Relaxed surfaces of PdCuMg2 (Fm-3m)

Miller indices refer to the conventional cell with roughly a = 6.3 Å. A slab's termination, or an adsorbate's site, needn't be the most stable one. Unless it was free, the lattice is the bulk crystal's, which may come from another functional.

A (110) slab (4 Cu, 8 Mg and 4 Pd atoms), relaxed in RPBE:
16
Lattice="4.5436 0 0 0 6.4256 0 0 0 21.1354" pbc="T T F"
Mg 2.272 1.583 7.03
Mg 2.272 4.843 7.03
Pd 0 0 7.368
Cu 0 3.213 7.363
Cu 2.272 0 9.294
Pd 2.272 3.213 9.275
Mg 0 1.593 9.536
Mg 0 4.832 9.536
Mg 2.272 1.62 11.6
Mg 2.272 4.806 11.6
Cu 0 3.213 11.841
Pd 0 0 11.86
Cu 2.272 0 13.772
Pd 2.272 3.213 13.768
Mg 0 1.63 14.105
Mg 0 4.796 14.105

A (110) slab with H added as an adsorbate (8 Cu, 1 H, 16 Mg and 8 Pd atoms), relaxed in RPBE with the first 16 atoms held:
33
Lattice="4.5436 6.4256 0 -4.5436 6.4256 0 0 0 21.1354" pbc="T T F"
Mg -2.272 4.843 5.78
Mg 2.272 4.843 5.78
Mg -2.272 8.009 5.78
Mg 2.272 8.009 5.78
Pd 0 0 6.118
Cu 0 3.213 6.113
Pd 0 6.426 6.118
Cu 0 9.638 6.113
Pd -2.272 3.213 8.025
Pd 2.272 3.213 8.025
Cu -2.272 6.426 8.044
Cu 2.272 6.426 8.044
Mg 0 1.593 8.286
Mg 0 4.832 8.286
Mg 0 8.019 8.286
Mg 0 11.258 8.286
Mg 2.299 4.822 10.314
Mg 2.299 8.029 10.314
Mg -2.28 4.805 10.377
Mg -2.28 8.047 10.377
Pd 0.033 6.426 10.533
Cu -0.009 3.259 10.597
Cu -0.009 9.592 10.597
Pd -4.487 6.426 10.677
Pd 2.127 3.349 12.501
Cu 2.178 6.426 12.492
Pd 2.127 9.502 12.501
Cu -2.418 6.426 12.598
Mg -0.087 1.663 12.845
Mg -0.087 11.189 12.845
Mg -0.198 4.833 12.856
Mg -0.198 8.019 12.856
H -1.246 6.426 13.749

A (110) slab with H added as an adsorbate (8 Cu, 1 H, 16 Mg and 8 Pd atoms), relaxed in RPBE with the first 16 atoms held:
33
Lattice="4.5436 6.4256 0 -4.5436 6.4256 0 0 0 21.1354" pbc="T T F"
Mg -2.272 4.843 5.78
Mg 2.272 4.843 5.78
Mg -2.272 8.009 5.78
Mg 2.272 8.009 5.78
Pd 0 0 6.118
Cu 0 3.213 6.113
Pd 0 6.426 6.118
Cu 0 9.638 6.113
Pd -2.272 3.213 8.025
Pd 2.272 3.213 8.025
Cu -2.272 6.426 8.044
Cu 2.272 6.426 8.044
Mg 0 1.593 8.286
Mg 0 4.832 8.286
Mg 0 8.019 8.286
Mg 0 11.258 8.286
Mg -2.296 4.789 10.321
Mg 2.246 8.065 10.32
Mg 2.278 4.818 10.37
Mg -2.266 8.039 10.368
Cu -0.032 3.209 10.531
Pd 0.013 0.046 10.637
Pd 0.012 6.386 10.632
Cu -0.08 9.639 10.638
Pd -2.224 3.212 12.503
Cu -2.187 6.292 12.503
Cu 2.358 6.569 12.507
Pd -2.169 9.638 12.58
Mg 0.049 8.04 12.843
Mg 0.049 11.238 12.841
Mg 0.108 1.66 12.862
Mg 0.108 4.768 12.857
H 1.168 3.212 13.832
